Relaxed point defects in BiNaS2 (C2/c)

Each is one defect in a periodic cell, named by the atoms that it adds and removes. Nearby atoms may have rearranged, and its site needn't be the most stable one. Unless it was free, the lattice is the bulk crystal's, which may come from another functional.

One Bi vacancy (Bi23Na24S48), relaxed in r2SCAN+rVV10:
95
Lattice="8.0664 -8.0473 0.0217 8.0664 8.0473 0.0217 12.167 0 17.3851" pbc="T T T"
S 6.998 5.057 1.331
S 6.972 -3.017 1.365
S 2.944 1.008 1.353
S 11.02 1.017 1.391
Bi 9.257 -5.014 1.49
Na 9.067 -1.056 1.512
Bi 5.227 -0.981 1.482
Bi 13.232 -1.049 1.512
S 7.001 0.899 1.524
Na 5.045 2.97 1.524
Bi 9.203 2.967 1.527
Na 13.092 2.981 1.49
Na 9.067 7.017 1.456
S 11.017 -3.112 1.563
S 15.019 0.893 1.58
S 10.983 4.92 1.582
Na 15.135 -3.114 4.195
S 9.031 -5.178 4.279
Na 7.097 -3.074 4.34
S 13.112 -1.17 4.33
S 5.009 -1.145 4.259
S 9.046 2.908 4.324
Na 11.17 -7.048 4.391
S 13.214 -5.108 4.414
S 9.204 -1.176 4.424
Na 11.108 0.917 4.366
Bi 15.136 1.092 4.37
Bi 11.113 5.11 4.363
Bi 11.163 -2.989 4.525
S 17.223 -1.145 4.494
Bi 6.972 1.187 4.502
S 13.183 2.877 4.455
S 11.077 -2.938 7.232
Bi 9.03 -1.078 7.163
S 15.205 0.851 7.196
S 7.146 1 7.2
S 11.185 4.903 7.187
Na 13.081 -1.047 7.272
Bi 17.164 -0.907 7.258
S 19.027 0.788 7.317
S 11.2 1.013 7.341
Na 9.144 2.907 7.264
Bi 13.031 3.03 7.256
Na 17.231 2.993 7.266
S 15.197 5.015 7.34
Na 13.167 7.05 7.255
S 13.415 -4.779 7.845
S 13.054 -5.052 9.85
Na 15.157 -7.029 10.111
Na 11.077 -2.962 10.104
S 9.013 -1.033 10.053
Bi 11.262 1.021 10.086
Bi 19.266 0.963 10.113
S 13.04 2.981 10.071
Bi 15.312 5.069 10.119
S 17.062 -4.918 10.217
Bi 15.332 -2.972 10.242
Na 19.184 -2.992 10.176
S 17.089 -1.027 10.171
S 13.042 -0.914 10.202
S 21.116 -0.904 10.237
Na 15.132 1.049 10.154
S 17.09 3.109 10.223
S 15.111 -2.876 12.826
S 19.189 1.207 12.905
Bi 13.083 -1.025 13.021
S 11.107 1.122 12.973
Bi 17.175 2.937 13.029
Na 13.17 3.092 13.044
S 15.115 5.175 12.968
Na 17.179 7.105 13.033
Bi 17.225 -5.151 13.083
S 19.273 -2.872 13.132
Bi 21.232 -1.109 13.059
Na 17.226 -0.908 13.083
S 15.254 1.147 13.115
S 23.298 1.178 13.141
S 19.293 5.177 13.099
Na 21.233 3.105 13.2
S 17.288 -4.932 15.833
S 13.286 -0.934 15.803
S 17.302 3.101 15.842
S 21.321 -0.917 15.862
Bi 15.053 1.048 15.946
Bi 19.066 5.057 15.947
Na 19.248 -7.012 15.983
S 21.327 -5.065 16.03
Na 15.22 -2.978 16.039
Bi 19.09 -2.972 15.96
Na 23.273 -2.989 15.992
S 17.296 -1.04 15.999
Na 19.242 1.043 15.987
Bi 23.102 1.025 15.977
S 25.362 -1.023 16.059
S 21.345 3.007 16.062
